Relaxed surfaces of BeAs2Si2Ge (Cmc21)

Miller indices refer to the conventional cell with roughly a = 3.8 Å, b = 19.8 Å, c = 6.3 Å. A slab's termination, or an adsorbate's site, needn't be the most stable one. Unless it was free, the lattice is the bulk crystal's, which may come from another functional.

A (010) slab (8 As, 4 Be, 4 Ge and 8 Si atoms), relaxed in r2SCAN:
24
Lattice="3.8081 0 0 0 6.2954 0 0 0 31.6572" pbc="T T F"
As 0 3.977 6.869
Be 0 6.075 7.523
As 1.904 0.794 7.987
Si 1.904 3.196 8.072
Si 1.904 0.065 10.268
Ge 1.904 3.971 10.329
Ge 0 0.843 11.443
Si 0 3.233 11.518
Si 0 6.275 13.672
As 0 3.901 13.781
Be 1.904 3.158 14.726
As 1.904 0.86 14.821
As 1.904 4.008 16.837
Be 1.904 0.01 16.932
As 0 0.754 17.876
Si 0 3.127 17.985
Si 0 0.085 20.139
Ge 0 3.991 20.214
Ge 1.904 0.823 21.328
Si 1.904 3.212 21.389
Si 1.904 0.048 23.585
As 1.904 3.942 23.67
Be 0 2.927 24.135
As 0 0.829 24.788
